Relaxed structures: Rh(001) on Al2O3(100) (β-gallia structure)

The metal film is strained to fit the substrate, and the learned potential PET-MAD placed it. DFT then relaxed the substrate's upper half and the film's two nearest planes, with the rest of the film rigid.

The substrate's slab alone (32 Al and 48 O atoms), relaxed in r2SCAN+rVV10:
80
Lattice="5.8096 5.6114 0 -5.8096 5.6114 0 0 0 28.617" pbc="T T F"
O 0 0.238 5.529
O 0 2.686 5.5
O -2.905 5.85 5.529
O 0 5.85 5.529
O 2.905 5.85 5.529
O -2.905 8.297 5.5
O 0 8.297 5.5
O 2.905 8.297 5.5
Al -1.452 1.467 5.748
Al 1.452 1.467 5.748
Al -1.452 7.078 5.748
Al 1.453 7.078 5.748
Al -2.905 4.261 6.349
Al 0 4.261 6.349
Al 2.905 4.261 6.349
Al 0 9.873 6.349
O -4.357 4.24 7.364
O -1.453 4.24 7.364
O 1.452 4.24 7.364
O 4.357 4.24 7.364
O -1.453 1.496 7.562
O 1.452 1.496 7.562
O -1.453 7.108 7.562
O 1.452 7.108 7.562
Al 0 1.459 8.522
Al -2.905 7.07 8.522
Al 0 7.07 8.522
Al 2.905 7.07 8.522
Al -4.357 4.338 9.262
Al -1.452 4.338 9.262
Al 1.452 4.338 9.262
Al 4.357 4.338 9.262
O -2.905 5.516 9.298
O 0 5.516 9.298
O 2.905 5.516 9.298
O 0 11.127 9.298
O -2.905 2.982 9.437
O 0 2.982 9.437
O 2.905 2.982 9.437
O 0 8.594 9.437
O -1.453 4.164 11.191
O 1.452 4.164 11.191
O -1.453 9.776 11.191
O 1.452 9.776 11.191
O -1.453 1.654 11.305
O 1.452 1.654 11.305
O -1.453 7.266 11.305
O 1.452 7.266 11.305
Al -2.905 2.824 11.384
Al -0.001 2.824 11.384
Al 2.904 2.824 11.384
Al -0.001 8.435 11.384
Al -4.357 5.706 12.082
Al -1.452 5.706 12.082
Al 1.453 5.706 12.082
Al 4.358 5.706 12.082
O 0 0.058 13.048
O -2.904 5.669 13.048
O 0 5.669 13.048
O 2.905 5.669 13.048
O -2.905 2.916 13.268
O 0 2.916 13.268
O 2.904 2.916 13.268
O -0.001 8.527 13.268
Al -1.453 2.897 14.28
Al 1.452 2.897 14.28
Al -1.453 8.509 14.28
Al 1.452 8.509 14.28
Al 0 0.082 14.865
Al -2.905 5.693 14.865
Al 0 5.693 14.865
Al 2.905 5.693 14.865
O -4.357 4.475 15.118
O -1.452 4.475 15.118
O 1.452 4.475 15.118
O 4.357 4.475 15.118
O -4.357 6.919 15.093
O -1.453 6.919 15.093
O 1.452 6.919 15.093
O 4.357 6.919 15.093

The strained film alone (36 Rh atoms), relaxed in r2SCAN+rVV10:
36
Lattice="5.8096 5.6114 0 -5.8096 5.6114 0 0 0 28.617" pbc="T T F"
Rh -0.064 0.4 17.446
Rh -2 2.271 17.446
Rh 1.873 2.271 17.446
Rh -3.937 4.141 17.446
Rh -0.064 4.141 17.446
Rh 3.809 4.141 17.446
Rh -2 6.012 17.446
Rh 1.873 6.011 17.446
Rh -0.064 7.882 17.446
Rh -0.067 2.271 19.262
Rh -2.003 4.141 19.262
Rh 1.87 4.141 19.262
Rh -3.94 6.011 19.262
Rh -0.067 6.011 19.262
Rh 3.806 6.011 19.262
Rh -2.003 7.882 19.262
Rh 1.87 7.882 19.262
Rh -0.067 9.752 19.262
Rh -0.067 0.4 21.15
Rh -2.004 2.271 21.15
Rh 1.869 2.271 21.15
Rh -3.941 4.141 21.15
Rh -0.067 4.141 21.15
Rh 3.806 4.141 21.15
Rh -2.004 6.012 21.15
Rh 1.869 6.012 21.15
Rh -0.067 7.882 21.15
Rh -0.068 2.271 23.044
Rh -2.004 4.141 23.044
Rh 1.869 4.141 23.044
Rh -3.941 6.011 23.044
Rh -0.067 6.011 23.044
Rh 3.806 6.011 23.044
Rh -2.004 7.882 23.044
Rh 1.869 7.882 23.044
Rh -0.067 9.752 23.044
